Relaxed structures from a DFT study of SiBrI2 adsorbed on Si-terminated C49-TiSi2(021) (axes a < c < b)

They can include metastable forms and reference structures, such as a clean host or a free molecule. Learned potentials proposed many of the starting structures, and made any amorphous part.

A slab (BrI2Si61Ti30), relaxed in rev-vdW-DF2 with the first 50 atoms held:
94
Lattice="11.7086 0 0 -1.6479 11.592 0 0 0 25" pbc="T T F"
Si 1.822 2.099 6
Si 10.859 4.418 6
Si 8.188 6.736 6
Si 5.517 9.055 6
Si 2.845 11.373 6
Si 8.806 2.053 6.371
Si 6.135 4.371 6.371
Si 3.464 6.689 6.371
Si 0.793 9.008 6.371
Si 9.83 11.326 6.371
Ti 7.108 0.096 7.026
Ti 4.437 2.414 7.026
Ti 1.766 4.732 7.026
Ti -0.906 7.051 7.026
Ti 8.132 9.369 7.026
Ti 11.299 2.226 7.299
Ti 8.627 4.544 7.299
Ti 5.956 6.863 7.299
Ti 3.285 9.181 7.299
Ti 0.614 11.499 7.299
Si 9.6 0.269 7.954
Si 6.929 2.587 7.954
Si 4.258 4.906 7.954
Si 1.586 7.224 7.954
Si -1.085 9.543 7.954
Si 4.876 0.222 8.325
Si 2.205 2.541 8.325
Si -0.466 4.859 8.325
Si 8.571 7.177 8.325
Si 5.9 9.496 8.325
Si 0.732 0.844 9.162
Si 9.77 3.162 9.162
Si 7.098 5.481 9.162
Si 4.427 7.799 9.162
Si 1.756 10.117 9.162
Si 7.717 0.797 9.533
Si 5.045 3.115 9.533
Si 2.374 5.434 9.533
Si -0.297 7.752 9.533
Si 8.74 10.07 9.533
Ti 3.347 1.158 10.188
Ti 0.676 3.477 10.188
Ti 9.713 5.795 10.188
Ti 7.042 8.114 10.188
Ti 4.371 10.432 10.188
Ti 10.209 0.97 10.46
Ti 7.538 3.289 10.46
Ti 4.866 5.607 10.46
Ti 2.195 7.926 10.46
Ti -0.476 10.244 10.46
Si 5.843 1.336 11.129
Si 3.178 3.669 11.14
Si 0.513 5.973 11.147
Si 9.54 8.296 11.13
Si 6.868 10.61 11.138
Si 1.151 1.31 11.505
Si 10.15 3.606 11.482
Si 7.516 5.936 11.486
Si 4.814 8.245 11.49
Si 2.152 10.606 11.484
Si 8.695 1.931 12.322
Si 6.011 4.253 12.314
Si 0.698 8.893 12.31
Si 9.737 11.2 12.314
Si 3.448 6.663 12.605
Si 3.928 1.824 12.777
Si 1.263 4.129 12.794
Si 10.286 6.495 12.805
Si 7.646 8.787 12.794
Si 4.956 11.127 12.792
Ti 11.245 2.127 13.289
Ti 8.544 4.488 13.319
Ti 6.03 6.795 13.318
Ti 3.212 9.259 13.311
Ti 0.566 11.43 13.328
Ti 6.46 2.067 13.609
Ti 3.749 4.319 13.642
Ti 1.099 6.684 13.585
Ti 10.175 9.002 13.61
Ti 7.496 11.334 13.61
Si 11.025 4.62 14.191
Si 4.796 0.173 14.34
Si 2.106 2.351 14.301
Si 8.511 7.093 14.352
Si 5.87 9.463 14.413
Si 8.894 2.165 14.636
Si 6.176 4.482 14.626
Si 0.911 9.068 14.621
Si 9.918 11.408 14.63
Si 4.328 7.721 14.981
I 2.45 5.628 16.047
Si -0.006 4.648 16.411
Br 10.783 6.261 17.674
I -0.046 2.561 17.766

A slab (BrI2Si61Ti30), relaxed in rev-vdW-DF2 with the first 50 atoms held:
94
Lattice="11.7086 0 0 -1.6479 11.592 0 0 0 25" pbc="T T F"
Si 1.822 2.099 6
Si 10.859 4.418 6
Si 8.188 6.736 6
Si 5.517 9.055 6
Si 2.845 11.373 6
Si 8.806 2.053 6.371
Si 6.135 4.371 6.371
Si 3.464 6.689 6.371
Si 0.793 9.008 6.371
Si 9.83 11.326 6.371
Ti 7.108 0.096 7.026
Ti 4.437 2.414 7.026
Ti 1.766 4.732 7.026
Ti -0.906 7.051 7.026
Ti 8.132 9.369 7.026
Ti 11.299 2.226 7.299
Ti 8.627 4.544 7.299
Ti 5.956 6.863 7.299
Ti 3.285 9.181 7.299
Ti 0.614 11.499 7.299
Si 9.6 0.269 7.954
Si 6.929 2.587 7.954
Si 4.258 4.906 7.954
Si 1.586 7.224 7.954
Si -1.085 9.543 7.954
Si 4.876 0.222 8.325
Si 2.205 2.541 8.325
Si -0.466 4.859 8.325
Si 8.571 7.177 8.325
Si 5.9 9.496 8.325
Si 0.732 0.844 9.162
Si 9.77 3.162 9.162
Si 7.098 5.481 9.162
Si 4.427 7.799 9.162
Si 1.756 10.117 9.162
Si 7.717 0.797 9.533
Si 5.045 3.115 9.533
Si 2.374 5.434 9.533
Si -0.297 7.752 9.533
Si 8.74 10.07 9.533
Ti 3.347 1.158 10.188
Ti 0.676 3.477 10.188
Ti 9.713 5.795 10.188
Ti 7.042 8.114 10.188
Ti 4.371 10.432 10.188
Ti 10.209 0.97 10.46
Ti 7.538 3.289 10.46
Ti 4.866 5.607 10.46
Ti 2.195 7.926 10.46
Ti -0.476 10.244 10.46
Si 5.855 1.337 11.133
Si 3.163 3.671 11.12
Si 0.494 5.969 11.128
Si 9.52 8.302 11.139
Si 6.897 10.611 11.148
Si 1.1 1.292 11.481
Si 10.157 3.635 11.483
Si 7.513 5.938 11.499
Si 4.809 8.228 11.479
Si 2.138 10.533 11.455
Si 8.707 1.916 12.331
Si 6.034 4.237 12.312
Si 3.346 6.552 12.317
Si 0.649 8.858 12.299
Si 9.784 11.283 12.561
Si 3.922 1.896 12.766
Si 1.248 4.17 12.794
Si 10.288 6.447 12.775
Si 7.586 8.78 12.813
Si 5.036 11.04 12.811
Ti 11.224 2.28 13.32
Ti 8.572 4.467 13.326
Ti 5.91 6.753 13.308
Ti 3.187 9.091 13.283
Ti 0.635 11.425 13.267
Ti 6.474 2.053 13.603
Ti 3.794 4.383 13.598
Ti 1.112 6.699 13.613
Ti 10.123 8.952 13.602
Ti 7.49 11.312 13.719
Si 3.034 11.584 14.019
Si -0.559 4.805 14.349
Si 8.451 6.985 14.275
Si 2.147 2.506 14.409
Si 5.56 9.11 14.384
Si 8.958 2.164 14.64
Si 6.216 4.479 14.621
Si 3.554 6.806 14.636
Si 0.83 9.133 14.606
Si 0.62 0.683 14.941
I 9.113 10.088 15.928
Si 6.134 10.823 15.866
I 5.615 1.032 16.25
Br 6.17 10.267 18.077

A slab (BrI2Si61Ti30), relaxed in rev-vdW-DF2 with the first 50 atoms held:
94
Lattice="11.7086 0 0 -1.6479 11.592 0 0 0 25" pbc="T T F"
Si 1.822 2.099 6
Si 10.859 4.418 6
Si 8.188 6.736 6
Si 5.517 9.055 6
Si 2.845 11.373 6
Si 8.806 2.053 6.371
Si 6.135 4.371 6.371
Si 3.464 6.689 6.371
Si 0.793 9.008 6.371
Si 9.83 11.326 6.371
Ti 7.108 0.096 7.026
Ti 4.437 2.414 7.026
Ti 1.766 4.732 7.026
Ti -0.906 7.051 7.026
Ti 8.132 9.369 7.026
Ti 11.299 2.226 7.299
Ti 8.627 4.544 7.299
Ti 5.956 6.863 7.299
Ti 3.285 9.181 7.299
Ti 0.614 11.499 7.299
Si 9.6 0.269 7.954
Si 6.929 2.587 7.954
Si 4.258 4.906 7.954
Si 1.586 7.224 7.954
Si -1.085 9.543 7.954
Si 4.876 0.222 8.325
Si 2.205 2.541 8.325
Si -0.466 4.859 8.325
Si 8.571 7.177 8.325
Si 5.9 9.496 8.325
Si 0.732 0.844 9.162
Si 9.77 3.162 9.162
Si 7.098 5.481 9.162
Si 4.427 7.799 9.162
Si 1.756 10.117 9.162
Si 7.717 0.797 9.533
Si 5.045 3.115 9.533
Si 2.374 5.434 9.533
Si -0.297 7.752 9.533
Si 8.74 10.07 9.533
Ti 3.347 1.158 10.188
Ti 0.676 3.477 10.188
Ti 9.713 5.795 10.188
Ti 7.042 8.114 10.188
Ti 4.371 10.432 10.188
Ti 10.209 0.97 10.46
Ti 7.538 3.289 10.46
Ti 4.866 5.607 10.46
Ti 2.195 7.926 10.46
Ti -0.476 10.244 10.46
Si 5.846 1.339 11.133
Si 0.503 5.977 11.133
Si 9.537 8.292 11.131
Si 6.868 10.609 11.131
Si 3.175 3.659 11.168
Si 1.115 1.284 11.482
Si 10.179 3.639 11.504
Si 7.508 5.957 11.511
Si 4.841 8.271 11.511
Si 2.171 10.59 11.504
Si 8.702 1.943 12.318
Si 6.036 4.26 12.32
Si 3.368 6.576 12.32
Si 0.699 8.889 12.319
Si 9.721 11.201 12.324
Si 10.285 6.472 12.794
Si 7.618 8.778 12.804
Si 4.96 11.093 12.793
Si 3.954 1.813 12.868
Si 1.238 4.17 12.868
Ti 11.217 2.163 13.303
Ti 8.589 4.487 13.325
Ti 5.909 6.809 13.342
Ti 3.234 9.135 13.325
Ti 0.562 11.41 13.303
Ti 6.462 2.045 13.618
Ti 1.116 6.685 13.618
Ti 10.153 9.003 13.611
Ti 7.484 11.319 13.611
Ti 3.812 4.392 13.656
Si 1.997 2.301 14.231
Si 4.833 0.083 14.369
Si -0.599 4.796 14.369
Si 8.488 7.087 14.365
Si 5.821 9.401 14.365
Si 8.893 2.143 14.635
Si 6.265 4.467 14.625
Si 3.541 6.831 14.625
Si 0.87 9.105 14.635
Si 9.919 11.429 14.639
Si 2.16 2.486 16.564
Br 3.619 4.159 17.05
I 2.989 0.429 17.677
I 0.009 3.032 17.673

A slab (BrI2Si61Ti30), relaxed in rev-vdW-DF2 with the first 50 atoms held:
94
Lattice="11.7086 0 0 -1.6479 11.592 0 0 0 25" pbc="T T F"
Si 1.822 2.099 6
Si 10.859 4.418 6
Si 8.188 6.736 6
Si 5.517 9.055 6
Si 2.845 11.373 6
Si 8.806 2.053 6.371
Si 6.135 4.371 6.371
Si 3.464 6.689 6.371
Si 0.793 9.008 6.371
Si 9.83 11.326 6.371
Ti 7.108 0.096 7.026
Ti 4.437 2.414 7.026
Ti 1.766 4.732 7.026
Ti -0.906 7.051 7.026
Ti 8.132 9.369 7.026
Ti 11.299 2.226 7.299
Ti 8.627 4.544 7.299
Ti 5.956 6.863 7.299
Ti 3.285 9.181 7.299
Ti 0.614 11.499 7.299
Si 9.6 0.269 7.954
Si 6.929 2.587 7.954
Si 4.258 4.906 7.954
Si 1.586 7.224 7.954
Si -1.085 9.543 7.954
Si 4.876 0.222 8.325
Si 2.205 2.541 8.325
Si -0.466 4.859 8.325
Si 8.571 7.177 8.325
Si 5.9 9.496 8.325
Si 0.732 0.844 9.162
Si 9.77 3.162 9.162
Si 7.098 5.481 9.162
Si 4.427 7.799 9.162
Si 1.756 10.117 9.162
Si 7.717 0.797 9.533
Si 5.045 3.115 9.533
Si 2.374 5.434 9.533
Si -0.297 7.752 9.533
Si 8.74 10.07 9.533
Ti 3.347 1.158 10.188
Ti 0.676 3.477 10.188
Ti 9.713 5.795 10.188
Ti 7.042 8.114 10.188
Ti 4.371 10.432 10.188
Ti 10.209 0.97 10.46
Ti 7.538 3.289 10.46
Ti 4.866 5.607 10.46
Ti 2.195 7.926 10.46
Ti -0.476 10.244 10.46
Si 5.838 1.345 11.125
Si 3.167 3.65 11.134
Si 0.499 5.969 11.131
Si 9.548 8.287 11.132
Si 6.867 10.623 11.134
Si 1.142 1.322 11.509
Si 10.176 3.622 11.509
Si 7.489 5.905 11.481
Si 4.794 8.233 11.486
Si 2.152 10.597 11.497
Si 8.709 1.92 12.331
Si 6.026 4.225 12.32
Si 3.33 6.547 12.318
Si 0.683 8.894 12.304
Si 9.733 11.22 12.316
Si 3.917 1.821 12.812
Si 1.245 4.135 12.811
Si 10.335 6.449 12.822
Si 7.66 8.796 12.788
Si 4.919 11.144 12.805
Ti 11.246 2.162 13.345
Ti 8.585 4.468 13.345
Ti 5.885 6.756 13.285
Ti 3.18 9.13 13.309
Ti 0.565 11.447 13.326
Ti 6.459 2.04 13.615
Ti 3.783 4.359 13.616
Ti 1.109 6.686 13.614
Ti 10.175 9.017 13.575
Ti 7.487 11.299 13.629
Si 5.624 9.2 14.064
Si 8.374 6.974 14.229
Si 4.762 0.127 14.372
Si 2.119 2.442 14.367
Si -0.545 4.753 14.379
Si 8.894 2.161 14.643
Si 6.213 4.46 14.64
Si 3.541 6.777 14.638
Si 0.87 9.101 14.621
Si 9.95 11.419 14.624
I 6.714 10.258 16.314
Si 8.081 7.85 16.372
Br 6.755 6.634 17.732
I 10.073 8.492 17.709

A slab (BrI2Si61Ti30), relaxed in rev-vdW-DF2 with the first 50 atoms held:
94
Lattice="11.7086 0 0 -1.6479 11.592 0 0 0 25" pbc="T T F"
Si 1.822 2.099 6
Si 10.859 4.418 6
Si 8.188 6.736 6
Si 5.517 9.055 6
Si 2.845 11.373 6
Si 8.806 2.053 6.371
Si 6.135 4.371 6.371
Si 3.464 6.689 6.371
Si 0.793 9.008 6.371
Si 9.83 11.326 6.371
Ti 7.108 0.096 7.026
Ti 4.437 2.414 7.026
Ti 1.766 4.732 7.026
Ti -0.906 7.051 7.026
Ti 8.132 9.369 7.026
Ti 11.299 2.226 7.299
Ti 8.627 4.544 7.299
Ti 5.956 6.863 7.299
Ti 3.285 9.181 7.299
Ti 0.614 11.499 7.299
Si 9.6 0.269 7.954
Si 6.929 2.587 7.954
Si 4.258 4.906 7.954
Si 1.586 7.224 7.954
Si -1.085 9.543 7.954
Si 4.876 0.222 8.325
Si 2.205 2.541 8.325
Si -0.466 4.859 8.325
Si 8.571 7.177 8.325
Si 5.9 9.496 8.325
Si 0.732 0.844 9.162
Si 9.77 3.162 9.162
Si 7.098 5.481 9.162
Si 4.427 7.799 9.162
Si 1.756 10.117 9.162
Si 7.717 0.797 9.533
Si 5.045 3.115 9.533
Si 2.374 5.434 9.533
Si -0.297 7.752 9.533
Si 8.74 10.07 9.533
Ti 3.347 1.158 10.188
Ti 0.676 3.477 10.188
Ti 9.713 5.795 10.188
Ti 7.042 8.114 10.188
Ti 4.371 10.432 10.188
Ti 10.209 0.97 10.46
Ti 7.538 3.289 10.46
Ti 4.866 5.607 10.46
Ti 2.195 7.926 10.46
Ti -0.476 10.244 10.46
Si 5.839 1.332 11.134
Si 3.172 3.651 11.131
Si 0.51 5.969 11.13
Si 9.538 8.305 11.134
Si 6.862 10.618 11.126
Si 1.139 1.303 11.508
Si 10.16 3.587 11.48
Si 7.465 5.915 11.486
Si 4.824 8.278 11.498
Si 2.166 10.597 11.509
Si 8.698 1.907 12.32
Si 6.001 4.229 12.319
Si 3.355 6.577 12.306
Si 0.697 8.903 12.316
Si 9.732 11.194 12.331
Si 3.918 1.817 12.812
Si 1.299 4.13 12.818
Si 10.331 6.479 12.785
Si 7.592 8.825 12.808
Si 4.941 11.095 12.813
Ti 11.255 2.15 13.343
Ti 8.556 4.44 13.281
Ti 5.853 6.812 13.311
Ti 3.237 9.129 13.326
Ti 0.561 11.436 13.344
Ti 6.456 2.042 13.616
Ti 3.78 4.367 13.615
Ti 1.136 6.699 13.573
Ti 10.16 8.98 13.629
Ti 7.483 11.315 13.617
Si 8.3 6.883 14.071
Si -0.662 4.654 14.22
Si 4.791 0.125 14.368
Si 2.126 2.434 14.379
Si 5.786 9.401 14.372
Si 8.885 2.148 14.643
Si 6.213 4.459 14.639
Si 3.54 6.784 14.624
Si 0.915 9.101 14.623
Si 9.917 11.435 14.643
I 9.399 7.927 16.321
Si 10.773 5.511 16.367
Br 0.89 6.133 17.53
I 9.371 4.127 17.883

A slab (BrI2Si61Ti30), relaxed in rev-vdW-DF2 with the first 50 atoms held:
94
Lattice="11.7086 0 0 -1.6479 11.592 0 0 0 25" pbc="T T F"
Si 1.822 2.099 6
Si 10.859 4.418 6
Si 8.188 6.736 6
Si 5.517 9.055 6
Si 2.845 11.373 6
Si 8.806 2.053 6.371
Si 6.135 4.371 6.371
Si 3.464 6.689 6.371
Si 0.793 9.008 6.371
Si 9.83 11.326 6.371
Ti 7.108 0.096 7.026
Ti 4.437 2.414 7.026
Ti 1.766 4.732 7.026
Ti -0.906 7.051 7.026
Ti 8.132 9.369 7.026
Ti 11.299 2.226 7.299
Ti 8.627 4.544 7.299
Ti 5.956 6.863 7.299
Ti 3.285 9.181 7.299
Ti 0.614 11.499 7.299
Si 9.6 0.269 7.954
Si 6.929 2.587 7.954
Si 4.258 4.906 7.954
Si 1.586 7.224 7.954
Si -1.085 9.543 7.954
Si 4.876 0.222 8.325
Si 2.205 2.541 8.325
Si -0.466 4.859 8.325
Si 8.571 7.177 8.325
Si 5.9 9.496 8.325
Si 0.732 0.844 9.162
Si 9.77 3.162 9.162
Si 7.098 5.481 9.162
Si 4.427 7.799 9.162
Si 1.756 10.117 9.162
Si 7.717 0.797 9.533
Si 5.045 3.115 9.533
Si 2.374 5.434 9.533
Si -0.297 7.752 9.533
Si 8.74 10.07 9.533
Ti 3.347 1.158 10.188
Ti 0.676 3.477 10.188
Ti 9.713 5.795 10.188
Ti 7.042 8.114 10.188
Ti 4.371 10.432 10.188
Ti 10.209 0.97 10.46
Ti 7.538 3.289 10.46
Ti 4.866 5.607 10.46
Ti 2.195 7.926 10.46
Ti -0.476 10.244 10.46
Si 5.858 1.352 11.135
Si 3.192 3.67 11.136
Si 0.502 5.976 11.116
Si 9.531 8.282 11.144
Si 6.872 10.599 11.122
Si 1.101 1.28 11.473
Si 10.168 3.626 11.485
Si 7.466 5.895 11.493
Si 4.823 8.274 11.459
Si 2.131 10.545 11.472
Si 8.679 1.936 12.325
Si 3.361 6.551 12.295
Si 0.675 8.866 12.313
Si 9.691 11.19 12.307
Si 6.1 4.301 12.659
Si 3.958 1.853 12.808
Si 1.25 4.173 12.779
Si 10.326 6.455 12.774
Si 7.624 8.774 12.804
Si 4.964 11.053 12.783
Ti 11.232 2.182 13.293
Ti 8.685 4.5 13.337
Ti 5.862 6.91 13.265
Ti 3.242 9.055 13.262
Ti 0.517 11.414 13.287
Ti 3.73 4.381 13.623
Ti 1.138 6.692 13.596
Ti 10.17 9.024 13.608
Ti 7.471 11.322 13.598
Ti 6.474 1.923 13.689
Si 2.951 11.459 14.136
Si 1.961 2.274 14.15
Si 5.815 9.39 14.331
Si -0.513 4.77 14.357
Si 8.621 7.122 14.418
Si 3.562 6.801 14.605
Si 0.896 9.119 14.628
Si 9.898 11.426 14.624
Si 9.011 2.12 14.655
Si 6.917 5.679 15.108
Si 7.215 3.481 15.555
Br 2.921 3.401 15.99
I 5.597 0.608 16.321
I 8.117 3.157 17.894
